Relaxed structures: amorphous Zr50Si31Ti19

A learned potential made each cell by melting and quenching, and DFT then relaxed it at 0 K.

A cell of the glass, with its volume free (31 Si, 19 Ti and 50 Zr atoms), relaxed in r2SCAN:
100
Lattice="12.369 0 0 0 12.369 0 0 0 12.369" pbc="T T T"
Zr 9.922 4.969 0.117
Zr 1.839 7.896 0.279
Si 8.697 2.523 0.38
Zr 5.096 6.628 0.432
Zr 6.728 9.755 0.458
Si 11.106 7.64 0.645
Ti 11.695 2.622 0.921
Zr 10.097 0.116 0.971
Zr 2.572 3.597 0.978
Zr 6.019 1.957 1.323
Zr 1.299 0.667 1.499
Si 1.767 10.322 1.485
Zr 4.379 11.604 1.705
Zr 0.268 5.678 1.788
Zr 9.434 9.596 1.862
Si 7.317 7.536 2.086
Si 7.348 11.854 2.09
Zr 7.636 4.71 2.152
Si 4.851 4.284 2.277
Si 3.007 6.053 2.269
Si 11.905 11.074 2.301
Ti 9.784 6.636 2.513
Si 10.626 4.088 2.742
Ti 12.341 8.543 2.736
Zr 3.71 8.754 2.652
Ti 8.535 1.714 2.988
Ti 11.277 1.359 3.472
Ti 5.335 6.523 3.518
Zr 3.475 1.657 3.667
Zr 0.901 3.48 3.746
Zr 6.37 9.652 3.658
Ti 6.141 0.526 4.106
Si 10.09 8.584 4.205
Zr 1.588 10.702 4.205
Si 4.233 11.079 4.479
Zr 6.137 3.526 4.573
Ti 3.463 4.692 4.63
Zr 1.907 7.174 4.62
Ti 11.05 10.996 4.637
Zr 8.491 11.157 4.579
Zr 11.355 6.145 4.77
Si 1.055 1.018 4.918
Zr 9.247 3.685 4.93
Zr 7.924 7.015 4.953
Si 12.266 8.772 5.351
Si 9.772 1.048 5.537
Zr 4.466 8.541 5.9
Si 5.562 5.853 6.037
Si 4.752 1.577 6.133
Ti 11.707 2.917 6.131
Si 1.116 4.974 6.142
Si 7.294 9.351 6.413
Ti 7.329 1.536 6.476
Ti 2.796 12.149 6.462
Zr 9.908 8.796 6.833
Zr 2.235 2.593 6.889
Zr 11.929 12.153 6.927
Zr 7.87 4.59 7.036
Zr 5.756 11.397 7.002
Ti 8.899 11.635 7.251
Zr 1.6 9.657 7.354
Zr 10.338 5.64 7.507
Zr 3.255 6.013 7.551
Zr 0.448 7.239 7.73
Zr 5.525 3.619 7.761
Ti 9.538 2.205 7.958
Zr 6.849 7.269 8.106
Si 12.166 1.842 8.541
Si 3.563 11.032 8.691
Zr 0.418 4.434 8.794
Zr 4.347 1.2 8.948
Si 7.283 0.391 8.972
Ti 1.022 11.96 9.124
Si 3.259 3.814 9.169
Si 9.351 7.613 9.231
Zr 11.077 9.733 9.236
Zr 7.736 10.003 9.394
Zr 3.741 8.477 9.565
Ti 8.723 5.173 9.758
Zr 10.061 12.345 9.844
Zr 5.423 5.668 9.909
Si 1.074 8.705 10.118
Ti 7.473 2.698 10.245
Zr 10.557 2.825 10.603
Zr 11.602 6.691 10.58
Zr 1.655 2.212 10.674
Si 6.104 8.27 10.692
Zr 2.422 5.765 10.759
Zr 5.3 11.555 10.829
Zr 2.396 11.194 11.311
Ti 4.789 3.412 11.353
Si 12.203 0.464 11.573
Si 9.269 10.376 11.576
Ti 7.741 0.227 11.715
Si 0.294 4.38 11.689
Si 7.137 4.8 11.847
Zr 8.454 7.473 11.828
Zr 11.962 10.149 12.121
Si 3.68 1.206 12.25
Si 4.164 9.297 12.265

A cell of the glass, with its volume free (31 Si, 19 Ti and 50 Zr atoms), relaxed in r2SCAN:
100
Lattice="12.4116 0 0 0 12.4116 0 0 0 12.4116" pbc="T T T"
Zr 0.627 7.755 0.117
Zr 0.627 4.728 0.21
Ti 3.519 5.884 0.736
Si 3.157 8.52 0.696
Zr 10.355 10.138 0.672
Si 11.685 0.077 1.098
Si 3.282 0.247 1.078
Zr 10.249 6.925 1.148
Zr 8.981 0.752 1.263
Zr 5.051 10.535 1.291
Ti 6.923 2.963 1.356
Zr 6.571 5.745 1.472
Zr 1.409 10.659 1.618
Zr 4.076 2.821 1.69
Zr 7.587 8.384 1.701
Zr 9.761 3.952 1.77
Zr 1.125 1.893 1.894
Si 7.77 10.947 2.156
Si 11.891 8.78 2.43
Ti 6.154 0.58 2.46
Ti 4.829 7.849 2.508
Si 2.048 4.494 2.699
Zr 1.875 7.528 3.022
Ti 11.98 5.484 3.082
Ti 10.991 1.684 3.229
Si 8.404 2.121 3.417
Ti 9.507 9.281 3.445
Ti 11.522 11.24 3.485
Si 7.641 4.483 3.631
Si 3.444 9.747 3.582
Zr 4.626 5.256 3.665
Ti 9.144 6.449 3.812
Ti 6.114 10.056 3.981
Zr 3.491 12.328 4.031
Si 6.658 7.275 4.12
Si 0.892 0.689 4.425
Zr 5.971 2.703 4.577
Zr 8.633 12.017 4.582
Zr 2.909 2.726 4.71
Ti 0.213 3.238 4.807
Si 6.02 0.081 4.956
Zr 11.518 7.814 4.951
Zr 1.925 5.639 5.152
Zr 9.763 3.74 5.284
Zr 4.301 7.913 5.559
Zr 1.265 10.51 5.752
Zr 11.079 0.664 5.915
Zr 8.258 8.696 6.012
Ti 10.652 10.336 6.003
Si 4.315 4.457 6.348
Zr 6.953 5.426 6.327
Si 1.513 7.916 6.436
Si 9.528 6.267 6.451
Zr 4.839 1.528 6.945
Si 3.49 11.561 6.889
Zr 6.105 10.871 6.974
Si 1.653 3.777 7.068
Si 11.639 3.03 7.231
Zr 1.492 1.138 7.289
Zr 7.886 1.941 7.271
Zr 12.137 5.773 7.305
Si 8.815 11.504 7.41
Si 6.135 8.034 7.527
Ti 10.61 8.229 7.743
Si 12.073 11.414 7.992
Zr 2.729 6.124 8.088
Zr 3.916 9.257 8.63
Zr 9.686 4.483 8.655
Ti 8.228 7.012 8.709
Si 1.95 11.176 8.653
Ti 3.694 3.321 8.762
Zr 10.472 1.142 8.858
Zr 0.734 8.829 8.985
Si 7.041 4.322 9.074
Ti 7.36 9.459 9.228
Zr 3.981 0.316 9.388
Zr 5.249 6.32 9.404
Si 6.022 2.14 9.451
Zr 7.452 12.321 9.52
Zr 0.351 3.637 9.636
Zr 10.158 10.294 9.747
Si 0.803 6.267 9.984
Zr 10.741 7.148 10.439
Si 2.753 4.847 10.632
Zr 0.327 12.388 10.625
Ti 2.951 7.463 10.729
Si 5.486 10.716 10.659
Zr 8.36 2.567 10.935
Si 9.818 0.098 11.237
Zr 8.006 5.773 11.326
Zr 2.79 10.529 11.291
Zr 5.329 4.004 11.383
Si 0.058 9.943 11.385
Zr 2.478 2.251 11.488
Si 10.438 4.54 11.453
Si 8.577 8.5 11.455
Zr 5.64 8.142 11.753
Zr 5.622 0.877 12
Ti 11.313 2.221 12.047
Ti 7.714 10.882 11.955

A cell of the glass, with its volume free (31 Si, 19 Ti and 50 Zr atoms), relaxed in r2SCAN:
100
Lattice="12.4248 0 0 0 12.4248 0 0 0 12.4248" pbc="T T T"
Zr 11.132 1.501 0.144
Ti 0.46 4.628 0.325
Ti 7.413 5.902 0.281
Zr 4.219 1.13 0.747
Si 3.965 10.756 0.834
Si 2.874 3.709 0.9
Zr 8.209 3.005 0.956
Zr 6.898 8.718 0.985
Zr 2.159 8.901 1.028
Zr 1.535 12.161 1.034
Zr 11.662 9.802 1.119
Zr 10.137 6.57 1.247
Ti 6.222 11.589 1.31
Si 0.391 6.898 1.41
Zr 9.077 11.717 1.376
Si 10.775 3.82 1.505
Si 5.134 6.273 1.524
Zr 0.816 2.549 2.284
Si 9.332 9.04 2.352
Si 11.689 12.398 2.402
Zr 5.208 3.431 2.552
Zr 2.585 5.858 2.64
Ti 7.469 7.029 2.922
Si 7.364 1.004 2.988
Si 3.088 1.341 3.122
Si 0.889 10.488 3.149
Ti 8.915 4.774 3.16
Ti 4.985 8.341 3.169
Zr 10.129 1.859 3.377
Ti 12.28 8.127 3.54
Zr 3.612 10.925 3.53
Zr 11.889 5.239 3.633
Zr 7.195 10.47 3.638
Si 2.455 8.394 3.793
Si 9.896 7.221 3.979
Zr 10.692 10.671 4.31
Zr 5.343 5.598 4.503
Ti 7.557 3.178 4.555
Zr 1.133 0.416 4.716
Zr 5.132 0.805 4.719
Si 12.378 2.939 4.84
Zr 2.699 3.499 5.014
Si 6.657 7.91 5.22
Si 10.006 3.722 5.317
Zr 1.618 6.444 5.623
Ti 8.583 5.867 5.706
Zr 1.107 9.737 5.769
Zr 8.049 0.618 5.875
Si 8.495 10.46 5.94
Zr 4.07 8.293 6.06
Ti 5.881 10.502 6.159
Si 3.227 11.478 6.188
Zr 10.974 1.336 6.412
Zr 11.126 7.842 6.373
Zr 5.666 3.126 6.608
Si 3.915 5.393 6.812
Si 1.004 2.278 6.96
Zr 11.87 4.651 7.128
Si 5.837 0.298 7.339
Ti 8.29 8.364 7.305
Zr 10.516 11.024 7.543
Zr 6.471 6.124 7.612
Zr 8.772 3.506 7.761
Zr 3.456 1.353 7.976
Zr 0.901 12.152 8.116
Ti 2.096 4.218 8.248
Si 0.122 9.494 8.186
Si 5.691 9.047 8.271
Si 9.238 0.9 8.407
Ti 9.534 6.2 8.423
Zr 1.061 7.077 8.528
Zr 2.989 9.952 8.495
Zr 7.753 10.968 8.635
Zr 3.953 7.088 8.976
Ti 6.831 1.751 9.083
Zr 11.677 2.284 9.279
Zr 4.611 4.068 9.332
Ti 10.203 8.706 9.315
Ti 5.455 11.621 9.739
Si 0.426 4.739 10.1
Zr 7.368 8.027 10.094
Zr 7.566 4.471 10.357
Si 4.564 1.57 10.503
Si 9.174 2.236 10.564
Zr 10 11.882 10.635
Si 2.22 8.438 10.696
Zr 0.117 10.101 10.723
Si 0.386 0.316 10.837
Zr 2.941 11.676 10.86
Si 5.499 6.211 10.991
Si 9.404 6.626 11.016
Zr 2.037 2.509 11.057
Ti 10.459 4.334 11.254
Zr 12.066 7.146 11.258
Zr 4.808 9.079 11.261
Zr 2.764 5.877 11.546
Si 7.479 10.636 11.538
Zr 7.039 0.902 11.678
Ti 9.611 9.069 11.934
Ti 5.247 3.907 12.201

A cell of the glass, with its volume free (31 Si, 19 Ti and 50 Zr atoms), relaxed in r2SCAN:
100
Lattice="12.3972 0 0 0 12.3972 0 0 0 12.3972" pbc="T T T"
Si 6.853 11.361 0.049
Si 5.594 5.033 0.128
Si 3.138 12.276 0.13
Si 11.641 1.08 0.292
Zr 8.241 8.782 0.307
Zr 11.535 8.905 0.281
Zr 9.284 2.306 0.616
Zr 4.853 9.789 0.736
Zr 0.632 5.63 0.819
Si 4.456 7.157 1.022
Zr 0.756 11.303 0.996
Si 10.457 4.807 1.162
Ti 5.25 0.587 1.442
Zr 1.799 2.004 1.417
Zr 2.065 8.35 1.4
Zr 6.483 3.123 1.841
Zr 3.574 4.792 1.915
Ti 6.712 6.461 2.069
Si 9.792 9.964 2.309
Zr 9.557 7.232 2.61
Si 12.212 7.497 2.632
Zr 11.474 2.617 2.762
Zr 3.139 11.641 2.786
Zr 7.457 11.716 2.775
Ti 10.507 12.331 2.782
Si 7.254 8.848 3.041
Si 8.765 1.785 3.234
Si 1.347 4.318 3.191
Zr 8.617 4.452 3.182
Si 0.653 0.183 3.312
Ti 4.118 2.424 3.501
Ti 11.443 5.224 3.672
Zr 4.509 7.127 3.683
Zr 0.011 9.921 3.735
Si 5.746 4.615 4.039
Si 2.772 9.22 4.047
Ti 1.662 6.83 4.215
Si 5.129 0.244 4.293
Zr 1.572 2.19 4.728
Zr 5.386 9.976 4.689
Ti 6.761 2.154 4.806
Zr 9.017 9.98 4.987
Si 8.776 0.331 5.238
Zr 7.264 6.998 5.276
Zr 11.485 7.528 5.447
Ti 10.074 2.745 5.48
Zr 11.625 12.369 5.56
Zr 3.026 4.672 5.655
Zr 2.585 11.856 5.708
Si 7.866 4.199 5.797
Ti 9.858 5.59 5.774
Ti 0.023 4.514 6.142
Ti 4.145 1.86 6.306
Zr 4.025 7.735 6.298
Zr 1.498 9.376 6.546
Si 11.218 9.865 6.727
Zr 6.423 12.119 6.67
Zr 5.56 4.406 7
Si 1.402 6.703 6.959
Si 6.859 9.401 6.953
Si 10.757 1.336 7.623
Zr 0.902 2.158 7.69
Zr 9.234 8.143 7.745
Zr 8.121 2.282 7.782
Zr 9.312 11.404 7.806
Si 11.15 6.141 7.927
Ti 4.242 10.286 8.006
Zr 8.375 5.317 8.333
Si 3.671 5.753 8.332
Zr 0.321 11.558 8.338
Si 3.045 0.366 8.41
Ti 10.88 3.704 8.627
Zr 5.895 7.334 8.604
Ti 12.275 8.355 8.704
Ti 5.469 1.809 8.869
Ti 2.655 8.023 8.899
Zr 3.298 3.17 8.981
Si 7.411 0.149 9.216
Zr 0.992 5.22 9.366
Zr 7.167 9.968 9.927
Zr 6.113 4.482 9.978
Zr 10.199 9.591 10.131
Zr 10.279 1.076 10.187
Si 8.279 7.415 10.234
Si 9.069 3.583 10.446
Si 4.555 9.143 10.352
Zr 4.849 11.992 10.528
Zr 10.71 6.257 10.677
Zr 1.383 1.117 10.766
Zr 2.003 10.189 10.752
Si 0.968 7.507 11.033
Si 11.977 11.431 10.969
Zr 3.467 6.169 11.113
Zr 7.119 1.612 11.425
Ti 6.129 7.337 11.514
Ti 11.686 3.471 11.561
Si 1.972 3.787 11.62
Zr 4.336 2.563 11.899
Ti 8.19 5.362 12.325
Zr 9.577 11.511 12.395

A cell of the glass, with its volume free (31 Si, 19 Ti and 50 Zr atoms), relaxed in r2SCAN:
100
Lattice="12.4242 0 0 0 12.4242 0 0 0 12.4242" pbc="T T T"
Si 4.096 8.506 0.076
Si 10.921 3.863 0.42
Zr 1.28 7.839 0.388
Ti 1.108 4.412 0.587
Si 7.69 2.462 1
Si 11.518 9.276 1.006
Zr 5.309 1.003 1.12
Ti 5.865 10.304 1.141
Zr 2.293 1.356 1.164
Si 8.28 6.521 1.316
Zr 6.276 4.63 1.486
Zr 10.946 6.498 1.533
Zr 8.803 9.207 1.529
Ti 0.965 11.032 1.586
Zr 11.568 1.501 1.694
Zr 3.481 6.001 1.675
Zr 8.364 0.009 1.779
Zr 5.976 7.835 2.335
Si 3.655 11.487 2.26
Ti 3.282 8.93 2.505
Si 4.334 3.103 2.621
Si 0.991 5.996 2.632
Si 11.854 4.14 2.66
Zr 9.259 3.747 2.783
Zr 0.593 8.529 3.3
Si 6.1 12.072 3.306
Zr 11.109 11.23 3.384
Zr 1.841 3.469 3.512
Si 0.89 0.792 3.627
Ti 6.762 2.079 3.561
Si 10.337 8.652 3.947
Si 9.528 1.092 4.008
Zr 8.395 6.751 3.969
Zr 4.758 5.605 4.185
Zr 3.687 0.913 4.337
Zr 7.959 10.196 4.288
Si 7.277 4.401 4.505
Zr 4.766 10.204 4.502
Zr 1.827 10.776 4.482
Zr 11.379 6.122 4.576
Zr 11.571 2.754 5.043
Si 6.254 8.032 4.95
Ti 1.831 6.129 5.163
Ti 3.494 8.093 5.561
Zr 5.233 3.153 5.914
Zr 6.26 0.065 6.134
Zr 8.317 2.461 6.146
Zr 12.408 9.17 6.193
Zr 0.925 0.624 6.446
Ti 9.368 8.292 6.374
Zr 10.462 11.915 6.352
Zr 2.22 3.405 6.552
Si 0.034 5 6.737
Zr 6.658 5.998 6.671
Zr 9.659 4.915 6.85
Si 3.954 5.533 6.819
Si 8.293 10.679 7.008
Si 3.743 1.155 7.201
Zr 6.009 9.308 7.244
Zr 3.202 10.864 7.195
Si 10.645 1.964 7.469
Si 6.374 2 8.137
Si 3.74 8.208 8.115
Zr 11.336 7.172 8.19
Si 0.492 10.965 8.286
Zr 1.883 6.092 8.391
Ti 0.216 3.236 8.597
Zr 8.492 0.518 8.86
Ti 7.388 4.333 8.9
Zr 4.203 3.468 9.033
Zr 7.96 7.647 8.998
Zr 10.104 10.052 9.021
Ti 5.299 6.495 9.072
Si 7.317 10.52 9.266
Zr 5.132 12.208 9.335
Zr 2.013 0.803 9.506
Zr 11.42 0.425 9.563
Ti 9.916 3.104 9.644
Si 9.646 5.634 9.556
Zr 2.362 9.342 9.921
Ti 5.29 9.264 10.223
Si 0.51 7.495 10.317
Si 1.862 3.991 10.413
Ti 11.921 5.18 10.768
Zr 6.7 2.238 10.928
Ti 0.065 10.072 10.873
Si 5.721 4.734 11.009
Zr 3.317 6.181 11.107
Si 4.053 1.381 11.184
Si 8.107 9.386 11.242
Ti 0.011 2.473 11.304
Zr 10.28 7.775 11.363
Ti 7.22 11.796 11.515
Ti 9.59 1.686 11.808
Zr 8.573 4.669 11.792
Zr 6.533 7.219 11.801
Si 0.557 0.016 11.906
Zr 3.336 11.209 12.018
Zr 10.32 11.346 12.158
Ti 3.722 3.538 12.352

A cell of the glass, with its volume free (31 Si, 19 Ti and 50 Zr atoms), relaxed in r2SCAN:
100
Lattice="12.3904 0 0 0 12.3904 0 0 0 12.3904" pbc="T T T"
Si 3.123 0.735 0.326
Ti 12.261 9.103 0.447
Zr 7.806 6.053 0.479
Zr 2.743 7.113 0.618
Si 5.442 7.477 0.61
Si 0.071 6.593 0.697
Zr 3.327 3.261 1.481
Zr 9.3 10.378 1.541
Zr 1.95 10.779 1.572
Si 10.661 2.494 1.818
Zr 7.629 3.554 1.885
Zr 10.218 7.164 1.865
Zr 11.613 12.235 1.86
Ti 6.618 11.427 2.072
Si 1.464 1.412 2.4
Si 6.159 1.479 2.445
Zr 0.405 4.498 2.498
Zr 7.114 8.541 2.478
Ti 5.497 5.79 2.663
Zr 4.218 8.685 2.763
Si 11.592 9.643 2.77
Zr 3.991 0.061 2.973
Ti 3.045 5.732 3.304
Si 7.973 6.086 3.316
Zr 1.14 7.931 3.291
Zr 8.813 1.109 3.381
Ti 9.951 4.417 3.413
Ti 4.963 3.102 4.006
Si 8.257 10.904 4.097
Si 11.494 6.341 4.165
Zr 9.417 8.34 4.259
Zr 11.66 1.826 4.427
Si 2.868 10.15 4.541
Zr 2.209 3.057 4.599
Zr 1.445 12.321 4.685
Ti 6.298 0.195 4.79
Zr 10.855 11.132 4.77
Zr 5.795 9.976 4.912
Ti 6.37 7.309 5.031
Zr 7.058 4.242 5.089
Ti 11.84 4.221 5.437
Si 9.441 2.94 5.512
Si 4.462 5.39 5.457
Si 3.914 1.236 5.575
Ti 1.47 5.893 5.554
Zr 9.383 5.96 6.018
Zr 3.429 7.927 5.955
Zr 11.688 8.22 6.108
Si 11.998 0.251 6.734
Ti 8.361 9.283 6.704
Zr 9.259 0.408 6.752
Zr 6.443 1.703 6.915
Zr 1.264 10.431 7.047
Zr 4.188 11.37 7.038
Zr 4.117 3.423 7.333
Si 1.348 3.839 7.266
Si 6.977 11.439 7.26
Si 5.583 8.771 7.469
Si 10.803 10.477 7.465
Ti 11.35 2.612 7.585
Zr 6.31 6.003 7.569
Zr 1.93 1.211 7.698
Ti 12.017 5.668 7.747
Si 1.266 7.719 7.784
Zr 8.774 3.912 7.966
Ti 2.748 5.778 8.287
Ti 9.913 7.571 8.444
Si 7.49 8.205 9.065
Zr 3.157 9.095 9.076
Si 4.815 1.072 9.21
Zr 8.955 10.5 9.439
Zr 11.525 0.213 9.476
Ti 6.407 3.14 9.461
Si 4.805 4.889 9.503
Zr 7.849 0.874 9.55
Zr 5.84 10.695 9.64
Zr 12.292 9.563 9.657
Ti 0.371 3.691 9.786
Si 10.584 5.324 9.794
Ti 10.062 2.734 10.071
Ti 7.942 5.752 10.074
Zr 5.157 7.422 10.297
Zr 2.743 11.896 10.291
Zr 0.657 6.72 10.409
Zr 3.205 2.77 10.661
Si 3.025 5.528 10.866
Zr 10.246 7.714 11.293
Si 2.042 9.418 11.503
Si 7.871 3.296 11.571
Si 10.582 10.652 11.57
Si 0.425 11.476 11.73
Zr 7.499 8.825 11.756
Si 7.32 11.503 11.844
Zr 5.759 1.277 12.031
Zr 9.484 0.924 12.243
Zr 0.461 1.853 12.191
Si 1.184 4.491 12.209
Zr 5.376 4.686 12.159
Zr 10.677 4.519 12.359
Zr 4.617 10.157 12.355
